Relaxed structures: Ba2AgAuO4

In Ba2AgAuO4, every Ag atom was replaced by Li, Na, K or Cu. Each began in the structure of Ba2AgAuO4, and the atoms and the lattice relaxed within its symmetry.

Ba2LiAuO4 (started in P4/mmm), relaxed in HSE06:
{"group": "Cmmm", "cell": {"a": 8.266, "b": 8.269, "c": 3.723}, "sites": [["Au", "2b", 0, 0.5, 0], ["Ba", "4f", 0.25, 0.25, 0.5], ["Li", "2a", 0, 0, 0], ["O", "4g", 0.2439, 0.5, 0], ["O", "4i", 0, 0.2562, 0]]}

Ba2LiAuO4 (started in P4/mmm), relaxed in CAM-B3LYP:
{"group": "Cmmm", "cell": {"a": 8.293, "b": 8.302, "c": 3.749}, "sites": [["Au", "2b", 0, 0.5, 0], ["Ba", "4f", 0.25, 0.25, 0.5], ["Li", "2a", 0, 0, 0], ["O", "4g", 0.2435, 0.5, 0], ["O", "4i", 0, 0.2568, 0]]}

Ba2NaAuO4 (P4/mmm), relaxed in HSE06:
{"group": "P4/mmm", "cell": {"a": 6.038, "c": 3.665}, "sites": [["Au", "1c", 0.5, 0.5, 0], ["Ba", "2e", 0, 0.5, 0.5], ["Na", "1a", 0, 0, 0], ["O", "4j", 0.2646, 0.2646, 0]]}

Ba2NaAuO4 (P4/mmm), relaxed in CAM-B3LYP:
{"group": "P4/mmm", "cell": {"a": 6.05, "c": 3.694}, "sites": [["Au", "1c", 0.5, 0.5, 0], ["Ba", "2e", 0, 0.5, 0.5], ["Na", "1a", 0, 0, 0], ["O", "4j", 0.2647, 0.2647, 0]]}

Ba2CuAuO4 (C2/m), relaxed in PBEsol:
{"group": "C2/m", "cell": {"a": 7.303, "b": 9.666, "c": 3.816, "beta": 90.27}, "sites": [["Au", "2b", 0, 0.5, 0], ["Ba", "4f", 0.25, 0.25, 0.5], ["Cu", "2a", 0, 0, 0], ["O", "4g", 0, 0.2915, 0], ["O", "4i", 0.2329, 0, 0.8325]]}

Ba2CuAuO4 (C2/m), relaxed in HSE06:
{"group": "C2/m", "cell": {"a": 7.338, "b": 9.808, "c": 3.839, "beta": 90.36}, "sites": [["Au", "2b", 0, 0.5, 0], ["Ba", "4f", 0.25, 0.25, 0.5], ["Cu", "2a", 0, 0, 0], ["O", "4g", 0, 0.296, 0], ["O", "4i", 0.2364, 0, 0.8368]]}

Ba2CuAuO4 (C2/m), relaxed in CAM-B3LYP:
{"group": "C2/m", "cell": {"a": 7.337, "b": 9.917, "c": 3.86, "beta": 90.31}, "sites": [["Au", "2b", 0, 0.5, 0], ["Ba", "4f", 0.25, 0.25, 0.5], ["Cu", "2a", 0, 0, 0], ["O", "4g", 0, 0.2984, 0], ["O", "4i", 0.2365, 0, 0.8377]]}
